Relaxed structures from a DFT study of an O vacancy holding one H in amorphous In-Ga-Zn oxide (In:Ga:Zn = 4:2:3)

They can include metastable forms and reference structures, such as a clean host or a free molecule. Learned potentials proposed many of the starting structures, and made any amorphous part.

A periodic cell (Ga16HIn32O95Zn24, charge +1), relaxed in r2SCAN:
168
Lattice="12.9054 0 0 0 12.9054 0 0 0 12.9054" pbc="T T T"
Ga 11.365 5.855 -0.001
O 11.205 9.023 0.02
Zn 9.131 3.637 0.058
O 11.994 12.114 0.056
O 2.207 12.197 0.081
O 9.371 1.634 0.165
O 8.638 10.53 0.344
O 0.212 6.523 0.411
O 2.548 4.264 0.611
In 9.063 8.38 0.716
In 0.288 8.672 0.815
In 6.383 10.443 0.763
O 6.606 1.02 0.884
In 11.251 1.077 0.886
O 5.165 6.223 0.939
O 0.468 1.304 1.136
O 10 6.525 1.061
O 6.997 8.415 1.114
Zn 6.231 2.922 1.162
O 2.349 8.876 1.309
In 10.743 10.742 1.283
O 3.436 1.782 1.366
Zn 1.6 2.862 1.506
O 7.924 3.881 1.536
O 4.647 11.747 1.485
Ga 3.191 12.859 1.451
Zn 8.279 0.438 1.578
Zn 3.902 5.004 1.895
O 9.998 12.523 2.02
O 12.657 10.246 2.14
Zn 0.821 6.021 2.538
In 6.325 7.001 2.469
O 5.215 3.739 2.635
O 9.729 9.211 2.591
O 7.061 11.282 2.639
O 12.009 5.271 2.658
O 2.701 6.123 2.917
O 11.471 1.738 3.048
Ga 8.44 3.266 3.13
In 10.169 6.217 3.149
Zn 2.487 8.251 3.07
Zn 4.206 2.091 3.205
Ga 5.452 11.99 3.158
O 2.446 12.857 3.188
In 0.582 0.941 3.409
O 8.525 1.407 3.391
O 1.132 3.07 3.382
O 8.131 6.497 3.408
O 0.529 7.808 3.439
In 8.18 9.882 3.765
O 5.494 0.75 3.893
In 11.93 3.614 3.866
Ga 12.88 10.465 3.909
In 10.227 0.206 4.025
O 9.832 4.153 3.972
O 6.379 8.644 3.955
O 4.332 10.959 4.189
O 12.259 12.212 4.19
O 5.46 6 4.356
O 7.268 3.39 4.623
Zn 7.065 1.371 4.728
Ga 5.489 4.129 4.672
Zn 3.497 6.308 4.748
O 3.895 3.119 4.829
O 3.246 8.264 4.847
Ga 2.899 11.975 4.778
O 9.081 11.485 4.926
Ga 12.494 7.737 5.005
O 11.022 6.636 5.111
O 11.832 9.472 5.052
O 1.463 10.76 5.095
In 7.273 7.095 5.219
In 5.016 9.35 5.369
O 1.163 1.158 5.477
In 1.914 3.393 5.47
O 12.768 3.876 5.735
Zn 8.871 4.051 5.725
O 8.558 8.767 5.743
O 10.795 0.722 5.972
O 2.531 5.386 6.095
In 10.177 10.103 6.225
In 12.629 12.63 6.306
O 6.375 10.812 6.382
O 3.47 12.62 6.384
O 8.326 5.739 6.454
In 2.133 9.269 6.507
Zn 7.858 12.064 6.476
O 7.906 1.152 6.636
O 5.801 4.13 6.627
O 0.662 7.737 6.581
O 10.014 3.241 7.02
In 10.023 6.775 6.974
O 6.235 7.661 6.99
O 3.99 9.762 7.129
Zn 2.345 1.018 7.204
Ga 9.743 1.455 7.247
Zn 4.746 11.546 7.344
Ga 1.657 6.294 7.417
O 11.584 11.142 7.441
Zn 6.916 2.643 7.518
O 2.511 2.969 7.607
In 11.949 3.869 7.602
O 10.577 8.544 7.658
In 7.321 9.372 7.662
Zn 4.289 3.674 7.815
O 8.784 10.907 7.788
In 6.653 5.708 7.936
O 0.693 0.13 8.067
O 0.501 5.245 8.349
In 12.29 9.309 8.445
O 1.363 9.945 8.439
O 10.821 5.541 8.523
O 2.751 7.135 8.649
O 5.455 2.217 8.775
O 7.778 3.946 8.796
O 10.316 0.829 8.879
Zn 10.26 11.557 8.957
O 8.102 6.795 9.126
O 5.31 12.005 9.107
O 2.898 0.798 9.232
O 5.163 4.921 9.183
O 12.593 2.709 9.258
In 1.952 11.803 9.376
Zn 12.286 0.746 9.49
Ga 4.699 0.737 9.57
In 1.762 2.796 9.63
Ga 12.304 6.037 9.715
O 0.013 7.749 9.789
O 6.841 9.479 9.78
Zn 3.778 5.973 9.915
In 9.233 5.164 9.961
In 2.002 8.545 10.106
O 11.225 10.024 10.11
H 10.298 3.544 10.307
In 6.471 3.376 10.387
Ga 7.311 7.777 10.482
O 3.188 10.397 10.453
Zn 5.181 10.584 10.5
O 2.895 4.228 10.683
O 9.535 12.007 10.694
O 0.426 12.382 10.674
O 7.469 1.53 10.859
In 9.514 1.109 10.963
O 0.058 4.781 10.996
O 10.838 6.395 11.101
Zn 10.804 8.373 11.053
Ga 11.789 3.33 11.15
O 5.944 6.873 11.223
In 8.281 10.558 11.187
O 4.729 1.086 11.398
O 2.976 7.075 11.445
O 8.761 8.443 11.432
O 11.617 1.528 11.489
Zn 12.319 10.838 11.497
O 1.638 1.945 11.627
O 8.007 4.607 11.606
O 6.488 11.613 11.806
O 0.981 9.541 11.852
Ga 6.387 0.559 12.04
In 1.71 5.507 12.077
In 3.553 2.715 12.226
Ga 0.78 0.366 12.332
O 5.496 3.624 12.304
Zn 6.383 5.417 12.461
Zn 4.635 7.637 12.506
O 4.829 9.548 12.454
In 2.851 10.245 12.672
O 11.063 4.026 12.801

A periodic cell (Ga16HIn32O95Zn24, charge +1), relaxed in HSE06:
168
Lattice="12.9054 0 0 0 12.9054 0 0 0 12.9054" pbc="T T T"
O 11.203 9.05 0.015
Zn 9.137 3.635 0.055
O 11.983 12.117 0.053
O 2.211 12.181 0.096
O 9.409 1.632 0.162
O 8.621 10.541 0.346
O 0.206 6.533 0.407
O 2.542 4.262 0.601
In 9.057 8.402 0.726
In 0.275 8.685 0.809
In 6.372 10.442 0.776
O 6.627 1.031 0.876
In 11.27 1.063 0.89
O 5.186 6.234 0.96
O 0.468 1.298 1.129
O 10.022 6.563 1.073
O 7.002 8.425 1.135
Zn 6.238 2.933 1.16
O 2.321 8.892 1.303
In 10.735 10.749 1.285
O 3.435 1.78 1.367
Zn 1.614 2.85 1.518
O 7.944 3.864 1.545
O 4.659 11.775 1.495
Ga 3.19 12.859 1.46
Zn 8.31 0.48 1.568
Zn 3.906 5.013 1.89
O 10.016 12.532 2.026
O 12.636 10.244 2.142
Zn 0.806 6.031 2.52
In 6.345 7.005 2.482
O 5.216 3.738 2.636
O 9.716 9.247 2.578
O 12.007 5.248 2.675
O 7.041 11.249 2.655
O 2.694 6.12 2.911
O 11.491 1.732 3.058
Ga 8.449 3.265 3.144
In 10.173 6.19 3.147
Zn 2.469 8.237 3.059
Zn 4.221 2.096 3.216
Ga 5.46 12.005 3.16
O 2.436 12.86 3.193
In 0.585 0.942 3.431
O 8.542 1.411 3.401
O 1.139 3.052 3.394
O 8.145 6.506 3.42
O 0.515 7.804 3.425
In 8.181 9.88 3.769
O 5.508 0.754 3.903
In 11.942 3.602 3.877
Ga 12.871 10.472 3.905
In 10.235 0.202 4.026
O 9.843 4.144 3.978
O 6.384 8.631 3.97
O 4.338 10.974 4.184
O 12.268 12.217 4.21
O 5.474 5.996 4.364
O 7.276 3.394 4.627
Zn 7.082 1.382 4.734
Ga 5.497 4.133 4.681
Zn 3.496 6.309 4.74
O 3.895 3.138 4.832
O 3.258 8.266 4.827
Ga 2.89 11.96 4.77
O 9.089 11.482 4.922
Ga 12.492 7.746 4.992
O 11.826 9.474 5.037
O 11.026 6.641 5.099
O 1.478 10.725 5.056
In 7.285 7.098 5.231
In 5.008 9.364 5.337
O 1.145 1.157 5.492
In 1.92 3.395 5.482
O 12.771 3.849 5.744
Zn 8.888 4.062 5.732
O 8.552 8.782 5.724
O 10.779 0.724 5.968
O 2.523 5.385 6.09
In 10.176 10.089 6.214
In 12.601 12.653 6.322
O 6.367 10.805 6.386
O 3.446 12.594 6.38
O 8.346 5.752 6.462
O 0.685 7.739 6.544
In 2.135 9.269 6.486
Zn 7.87 12.043 6.472
O 7.909 1.143 6.647
O 5.819 4.121 6.636
O 10.029 3.236 7.026
In 10.054 6.761 6.966
O 6.276 7.638 7.015
O 3.991 9.738 7.096
Zn 2.33 1.001 7.201
Ga 9.742 1.457 7.253
Zn 4.733 11.527 7.34
Ga 1.65 6.3 7.404
O 11.572 11.139 7.42
Zn 6.913 2.628 7.538
O 2.525 2.956 7.614
In 11.956 3.871 7.608
O 10.611 8.53 7.62
In 7.303 9.371 7.656
Zn 4.306 3.668 7.826
O 8.78 10.873 7.776
In 6.67 5.695 7.948
O 0.677 0.117 8.075
O 0.471 5.274 8.323
In 12.285 9.33 8.442
O 1.359 9.945 8.421
O 10.811 5.539 8.523
O 2.735 7.126 8.651
O 5.457 2.208 8.8
O 7.78 3.938 8.807
O 10.315 0.821 8.879
Zn 10.236 11.547 8.947
O 5.278 11.999 9.109
O 2.889 0.776 9.232
O 5.174 4.923 9.188
O 8.096 6.775 9.158
O 12.62 2.724 9.253
In 1.932 11.791 9.379
Zn 12.285 0.765 9.508
Ga 4.685 0.73 9.578
In 1.779 2.764 9.631
Ga 12.294 6.055 9.704
O 0.011 7.762 9.759
O 6.841 9.479 9.776
Zn 3.761 5.957 9.904
In 9.232 5.162 9.966
In 1.99 8.534 10.095
O 11.226 10.038 10.096
H 10.307 3.556 10.281
In 6.486 3.363 10.395
O 3.165 10.381 10.448
Ga 7.311 7.786 10.485
Zn 5.167 10.581 10.504
O 2.88 4.211 10.68
O 9.492 12.003 10.676
O 0.434 12.383 10.688
O 7.484 1.528 10.88
In 9.521 1.091 10.968
O 0.05 4.808 10.99
Ga 11.786 3.351 11.143
O 10.833 6.418 11.091
Zn 10.78 8.399 11.055
O 5.952 6.893 11.241
In 8.254 10.566 11.204
O 4.733 1.095 11.398
O 2.96 7.063 11.442
O 8.746 8.466 11.445
O 11.606 1.549 11.465
Zn 12.319 10.836 11.5
O 1.663 1.927 11.625
O 8.008 4.597 11.6
O 0.974 9.529 11.844
O 6.47 11.611 11.819
Ga 6.383 0.558 12.043
In 1.702 5.501 12.073
In 3.555 2.721 12.229
Ga 0.801 0.36 12.339
O 5.495 3.626 12.294
Zn 6.377 5.422 12.45
Zn 4.629 7.638 12.508
O 4.807 9.556 12.478
In 2.829 10.233 12.662
O 11.057 4.057 12.781
Ga 11.358 5.881 12.887

A periodic cell (Ga16In32O96Zn24), relaxed in r2SCAN:
168
Lattice="12.9054 0 0 0 12.9054 0 0 0 12.9054" pbc="T T T"
O 11.201 8.997 0.033
O 2.162 12.256 0.022
O 9.414 1.649 0.114
O 11.139 4.048 0.065
Ga 11.371 5.877 0.06
O 11.952 12.066 0.077
O 8.649 10.537 0.339
O 0.232 6.544 0.433
O 2.549 4.29 0.625
In 9.061 8.391 0.713
In 6.391 10.464 0.744
In 0.297 8.697 0.793
O 6.616 1.047 0.866
In 11.27 1.063 0.885
O 5.152 6.264 0.931
Zn 6.26 2.959 1.138
O 9.994 6.549 1.099
O 6.995 8.43 1.108
O 0.506 1.3 1.165
O 2.353 8.927 1.309
In 10.736 10.744 1.286
O 3.436 1.811 1.371
O 4.606 11.788 1.446
Ga 3.133 12.894 1.415
Zn 8.325 0.53 1.511
Zn 1.598 2.885 1.511
O 7.964 3.882 1.501
Zn 3.905 5.029 1.894
O 9.983 12.536 2.017
O 12.649 10.227 2.145
In 6.314 7.026 2.471
O 5.236 3.774 2.617
Zn 0.835 6.064 2.563
O 9.712 9.226 2.6
O 7.013 11.272 2.63
O 12.021 5.341 2.729
O 2.717 6.168 2.913
O 11.47 1.761 3.045
Ga 8.455 3.296 3.109
Zn 2.491 8.294 3.071
Ga 5.413 12.018 3.116
Zn 4.221 2.123 3.183
In 10.16 6.254 3.185
O 2.425 12.855 3.168
In 0.577 0.962 3.397
O 8.534 1.438 3.371
O 1.125 3.106 3.388
O 8.114 6.514 3.419
O 0.55 7.844 3.492
In 8.158 9.91 3.761
O 5.491 0.769 3.87
In 11.93 3.638 3.874
Ga 12.881 10.456 3.906
In 10.225 0.222 4.007
O 9.834 4.182 3.972
O 6.357 8.661 3.957
O 4.306 10.983 4.164
O 12.258 12.209 4.155
O 5.451 6.026 4.359
O 7.27 3.412 4.599
Zn 7.069 1.391 4.693
Ga 5.492 4.153 4.663
O 3.888 3.158 4.798
Zn 3.49 6.334 4.755
Ga 2.884 12.012 4.773
O 3.238 8.293 4.858
O 9.074 11.508 4.917
Ga 12.481 7.747 5.035
O 11.824 9.486 5.06
O 1.447 10.791 5.121
O 10.998 6.666 5.154
In 7.264 7.125 5.228
In 4.999 9.397 5.36
O 1.175 1.158 5.457
In 1.907 3.407 5.471
Zn 8.858 4.066 5.717
O 8.526 8.815 5.732
O 12.759 3.881 5.757
O 10.826 0.73 5.935
O 2.51 5.413 6.091
In 10.164 10.111 6.224
In 12.646 12.594 6.265
O 3.509 12.678 6.348
O 8.322 5.759 6.447
O 6.363 10.842 6.377
In 2.117 9.279 6.524
Zn 7.855 12.086 6.46
O 7.918 1.169 6.613
O 5.804 4.144 6.61
O 0.645 7.747 6.611
O 10.01 3.249 6.996
In 10.018 6.755 7.04
O 6.237 7.68 7.007
O 3.972 9.81 7.123
Zn 2.353 1.032 7.207
Ga 9.77 1.459 7.208
Zn 4.742 11.591 7.338
Ga 1.641 6.298 7.434
O 11.579 11.137 7.436
Zn 6.915 2.643 7.513
O 2.529 2.988 7.591
In 11.947 3.838 7.638
O 10.552 8.553 7.664
In 7.312 9.404 7.66
Zn 4.301 3.691 7.804
O 8.777 10.937 7.781
In 6.662 5.72 7.939
O 0.754 0.045 8
O 0.511 5.234 8.382
In 12.259 9.322 8.472
O 1.344 9.931 8.461
O 10.83 5.516 8.554
O 2.74 7.157 8.652
O 10.392 0.786 8.799
O 5.442 2.233 8.765
O 7.743 3.956 8.771
Zn 10.245 11.604 8.957
O 8.131 6.782 9.132
O 5.305 12.024 9.106
O 2.896 0.81 9.223
O 12.666 2.635 9.192
O 5.157 4.947 9.169
Zn 12.344 0.721 9.386
In 1.98 11.798 9.377
Ga 4.691 0.758 9.577
In 1.773 2.878 9.627
Ga 12.296 6.01 9.756
O 12.884 7.743 9.812
O 6.87 9.503 9.775
Zn 3.793 6.015 9.921
In 9.228 5.083 9.972
In 1.981 8.553 10.115
O 11.18 10.043 10.133
In 6.462 3.4 10.389
O 3.204 10.4 10.447
O 10.174 3.285 10.475
Ga 7.337 7.79 10.47
Zn 5.204 10.598 10.498
O 0.42 12.389 10.629
O 2.921 4.29 10.687
O 9.517 12.135 10.683
O 7.436 1.554 10.833
In 9.533 1.281 10.856
O 0.089 4.733 11.001
O 10.859 6.367 11.148
Zn 10.821 8.354 11.069
O 5.923 6.932 11.193
In 8.344 10.609 11.178
Ga 11.825 3.31 11.326
O 4.727 1.089 11.404
O 8.774 8.469 11.427
O 2.965 7.108 11.455
Zn 12.309 10.877 11.491
O 1.72 1.998 11.605
O 7.946 4.674 11.626
O 11.909 1.51 11.681
O 0.979 9.569 11.838
O 6.514 11.624 11.795
Ga 6.401 0.573 12.02
In 1.716 5.523 12.085
Ga 0.726 0.495 12.248
In 3.578 2.741 12.237
O 5.485 3.66 12.306
Zn 6.361 5.474 12.451
Zn 4.625 7.682 12.499
O 4.822 9.588 12.456
In 2.845 10.308 12.665
Zn 9.169 3.658 12.89

A periodic cell (Ga16HIn32O95Zn24, net moment 1 μB), relaxed in r2SCAN:
168
Lattice="12.9054 0 0 0 12.9054 0 0 0 12.9054" pbc="T T T"
O 2.29 12.28 0.033
O 9.63 1.409 0.088
Zn 9.363 3.398 0.122
O 11.248 4.008 0.071
Ga 11.394 5.871 0.119
O 11.169 8.856 0.064
O 11.758 11.92 0.091
O 8.611 10.439 0.346
O 0.244 6.541 0.467
O 2.602 4.267 0.595
In 9.019 8.245 0.612
O 6.735 1.07 0.82
In 0.264 8.71 0.794
In 6.4 10.378 0.806
O 5.112 6.214 0.855
In 11.35 0.804 1.026
O 0.505 1.318 0.956
O 6.963 8.304 0.981
Zn 6.338 2.988 1.06
O 9.959 6.439 1.104
O 3.451 1.818 1.341
In 10.623 10.587 1.312
O 2.271 8.975 1.391
Zn 1.646 2.861 1.493
O 8.079 3.79 1.454
O 4.707 11.837 1.513
Ga 3.234 12.899 1.467
Zn 8.321 0.359 1.592
Zn 3.911 5.013 1.915
O 12.562 10.188 2.184
O 9.971 12.389 2.152
In 6.312 6.953 2.398
O 5.298 3.754 2.541
Zn 0.818 6.11 2.61
O 9.638 9.021 2.598
O 12.006 5.367 2.708
O 7.095 11.267 2.651
O 2.705 6.162 2.906
O 11.547 1.672 3.057
Zn 4.301 2.115 3.138
Ga 8.483 3.254 3.107
Zn 2.465 8.311 3.132
In 10.149 6.308 3.212
Ga 5.49 11.979 3.195
O 2.445 12.82 3.188
O 1.131 3.056 3.344
O 8.584 1.393 3.392
O 8.075 6.373 3.371
In 0.644 0.95 3.509
O 0.535 7.843 3.605
In 11.95 3.631 3.799
In 8.186 9.852 3.811
O 5.541 0.761 3.886
O 9.868 4.144 3.949
O 6.375 8.639 3.884
Ga 12.88 10.414 3.933
In 10.241 0.166 4.097
O 4.383 10.923 4.211
O 12.3 12.193 4.21
O 5.422 5.984 4.274
O 7.284 3.375 4.57
Ga 5.508 4.13 4.631
Zn 7.122 1.355 4.73
O 3.87 3.188 4.702
Zn 3.493 6.315 4.748
Ga 2.953 11.944 4.792
O 3.251 8.27 4.89
O 9.062 11.456 4.986
In 7.237 7.081 5.145
Ga 12.425 7.731 5.13
O 11.817 9.494 5.119
O 1.474 10.765 5.116
O 10.933 6.66 5.213
In 5.053 9.291 5.448
O 1.166 1.218 5.546
In 1.93 3.402 5.499
O 12.782 3.953 5.674
Zn 8.89 4.062 5.68
O 8.565 8.693 5.776
O 10.841 0.702 6.015
O 2.525 5.413 6.109
In 10.147 10.087 6.293
In 12.674 12.562 6.303
O 3.541 12.695 6.334
O 8.261 5.713 6.376
In 2.127 9.269 6.538
O 6.395 10.725 6.457
O 5.797 4.109 6.56
Zn 7.826 12.006 6.591
O 7.926 1.121 6.651
O 0.651 7.746 6.672
O 6.056 7.688 6.79
O 9.999 3.23 6.983
In 9.821 6.833 7.11
O 3.944 9.84 7.149
Zn 2.392 1.023 7.298
Ga 9.76 1.446 7.261
Zn 6.915 2.674 7.448
Zn 4.764 11.588 7.355
In 11.912 3.91 7.524
Ga 1.691 6.32 7.457
O 11.561 11.161 7.488
O 2.564 3.006 7.613
O 10.657 8.531 7.654
Zn 4.329 3.7 7.844
In 7.32 9.216 7.774
In 6.638 5.753 7.87
O 8.775 10.837 7.861
O 0.778 12.872 8.035
O 0.553 5.207 8.392
In 12.304 9.326 8.479
O 1.368 9.942 8.505
O 10.8 5.542 8.564
O 5.479 2.23 8.748
O 7.801 4.03 8.71
O 2.761 7.176 8.689
O 8.02 7.224 8.695
O 10.34 0.883 8.927
O 12.732 2.612 8.933
Zn 10.249 11.55 9.011
O 5.185 4.967 9.097
O 5.4 11.986 9.11
O 3.013 0.665 9.183
Zn 12.379 0.772 9.282
In 2.005 11.79 9.432
In 1.648 3.375 9.544
Ga 4.792 0.723 9.592
Ga 12.296 6.005 9.77
O 12.887 7.732 9.835
O 6.809 9.45 9.87
Zn 3.995 6.21 9.955
In 9.33 4.963 10.08
In 1.971 8.565 10.14
O 11.26 10.057 10.145
H 10.856 3.583 10.231
In 6.652 3.249 10.328
Ga 7.365 7.59 10.473
O 3.214 10.382 10.51
Zn 5.205 10.528 10.462
O 7.16 1.171 10.65
O 3.028 4.457 10.702
O 9.479 12.048 10.703
O 0.402 12.586 10.719
In 9.237 1.169 10.87
O 0.241 4.716 10.948
O 5.58 7.098 10.962
Zn 10.853 8.352 11.059
O 8.717 3.258 11.182
O 7.846 5.871 11.21
O 10.937 6.309 11.18
In 8.253 10.534 11.159
O 8.826 8.465 11.335
Ga 11.96 3.294 11.387
O 4.613 1.065 11.456
O 1.724 2.181 11.46
Zn 12.325 10.952 11.484
O 2.868 7.24 11.557
O 0.944 9.64 11.863
O 6.436 11.521 11.872
Ga 6.246 0.441 12.087
In 3.642 2.856 12.127
In 1.765 5.596 12.137
Ga 1.1 0.606 12.192
O 5.658 3.677 12.178
Zn 6.187 5.584 12.172
Zn 4.558 7.714 12.554
O 4.759 9.581 12.643
In 2.822 10.275 12.703

A periodic cell (Ga16HIn32O95Zn24, net moment 1 μB), relaxed in HSE06:
168
Lattice="12.9054 0 0 0 12.9054 0 0 0 12.9054" pbc="T T T"
O 11.24 4.048 0.042
O 2.293 12.28 0.036
O 9.68 1.401 0.085
Zn 9.381 3.384 0.113
Ga 11.389 5.907 0.097
O 11.158 8.868 0.067
O 11.714 11.899 0.086
O 8.579 10.453 0.343
O 0.238 6.558 0.468
O 2.602 4.264 0.581
In 9.016 8.263 0.631
O 6.757 1.067 0.803
In 0.242 8.735 0.801
In 6.386 10.365 0.827
O 0.492 1.356 0.865
O 5.145 6.205 0.873
In 11.387 0.778 1.031
O 6.976 8.299 1.002
Zn 6.346 2.982 1.061
O 9.985 6.474 1.124
In 10.598 10.594 1.316
O 3.441 1.817 1.351
O 2.22 9.008 1.409
Zn 1.651 2.846 1.497
O 8.103 3.755 1.459
O 4.71 11.879 1.526
Ga 3.221 12.903 1.476
Zn 8.362 0.397 1.571
Zn 3.918 5.013 1.91
O 12.528 10.197 2.199
O 9.989 12.402 2.16
In 6.333 6.951 2.41
O 5.3 3.738 2.542
Zn 0.806 6.118 2.594
O 9.615 9.078 2.582
O 12.013 5.327 2.723
O 7.071 11.235 2.664
O 2.703 6.157 2.9
O 11.587 1.648 3.063
Ga 8.495 3.24 3.116
Zn 2.446 8.302 3.136
Zn 4.303 2.112 3.154
In 10.16 6.245 3.215
Ga 5.491 11.988 3.199
O 2.423 12.812 3.196
O 8.602 1.387 3.404
O 1.14 3.03 3.355
O 8.096 6.375 3.377
In 0.657 0.95 3.58
O 0.518 7.828 3.599
In 11.97 3.606 3.811
In 8.177 9.854 3.819
O 5.55 0.759 3.903
O 6.387 8.623 3.894
Ga 12.869 10.418 3.939
O 9.885 4.113 3.958
In 10.248 0.155 4.101
O 4.397 10.912 4.205
O 5.439 5.973 4.272
O 12.311 12.195 4.262
O 7.296 3.373 4.566
Ga 5.516 4.125 4.631
Zn 7.136 1.359 4.736
O 3.861 3.211 4.703
Zn 3.494 6.306 4.741
Ga 2.951 11.898 4.775
O 3.265 8.259 4.887
O 9.069 11.448 4.987
In 7.253 7.08 5.144
Ga 12.417 7.733 5.123
O 11.808 9.488 5.11
O 1.495 10.709 5.074
O 10.929 6.658 5.202
In 5.057 9.279 5.442
In 1.934 3.412 5.525
O 1.132 1.246 5.595
O 12.78 3.938 5.686
Zn 8.898 4.064 5.687
O 8.573 8.689 5.768
O 10.812 0.714 6.017
O 2.521 5.415 6.119
In 10.148 10.072 6.285
In 12.628 12.594 6.341
O 3.515 12.68 6.304
O 8.268 5.718 6.384
In 2.133 9.256 6.527
O 6.396 10.71 6.453
O 5.816 4.083 6.553
O 0.664 7.747 6.646
Zn 7.835 11.985 6.594
O 7.921 1.115 6.673
O 6.072 7.691 6.774
O 9.996 3.231 7.008
In 9.826 6.838 7.099
O 3.939 9.838 7.125
Zn 2.379 1.006 7.297
Ga 9.749 1.449 7.281
Zn 4.757 11.59 7.325
Zn 6.896 2.664 7.473
In 11.908 3.917 7.529
Ga 1.685 6.332 7.456
O 11.547 11.152 7.477
O 2.57 3 7.63
O 10.688 8.519 7.627
Zn 4.331 3.723 7.838
In 7.314 9.208 7.766
O 8.776 10.801 7.847
In 6.642 5.755 7.862
O 0.755 12.865 8.049
O 0.541 5.221 8.385
In 12.303 9.336 8.478
O 1.364 9.941 8.499
O 10.79 5.553 8.556
O 7.772 4.034 8.739
O 2.737 7.204 8.685
O 8.008 7.233 8.69
O 5.478 2.252 8.8
O 10.343 0.876 8.94
O 12.736 2.64 8.939
O 5.138 5.045 9.021
Zn 10.229 11.519 9.009
O 5.425 12.012 9.072
O 3.027 0.593 9.152
Zn 12.39 0.8 9.303
In 1.985 11.767 9.43
In 1.644 3.418 9.537
Ga 4.784 0.723 9.59
Ga 12.286 6.025 9.762
O 12.893 7.742 9.809
Zn 3.986 6.246 9.948
O 6.801 9.45 9.856
In 9.324 4.956 10.064
In 1.958 8.568 10.145
O 11.272 10.063 10.137
H 10.87 3.639 10.181
In 6.699 3.19 10.363
Zn 5.198 10.554 10.396
Ga 7.368 7.587 10.47
O 3.216 10.374 10.518
O 7.189 1.139 10.684
O 3.022 4.481 10.7
O 9.43 12.022 10.682
O 0.416 12.587 10.727
In 9.259 1.136 10.888
O 0.246 4.749 10.947
O 5.592 7.099 10.979
Zn 10.823 8.377 11.064
O 8.756 3.232 11.164
O 7.861 5.865 11.194
O 10.937 6.338 11.168
In 8.206 10.531 11.175
O 4.626 1.084 11.446
O 1.788 2.176 11.396
Ga 11.946 3.34 11.366
O 8.8 8.476 11.352
Zn 12.335 10.955 11.491
O 2.859 7.246 11.559
O 0.945 9.639 11.864
O 6.382 11.494 11.876
Ga 6.232 0.416 12.095
In 3.652 2.882 12.105
In 1.765 5.608 12.142
Ga 1.151 0.629 12.157
O 5.673 3.675 12.161
Zn 6.202 5.585 12.168
Zn 4.561 7.702 12.564
In 2.809 10.271 12.713
O 4.717 9.557 12.765
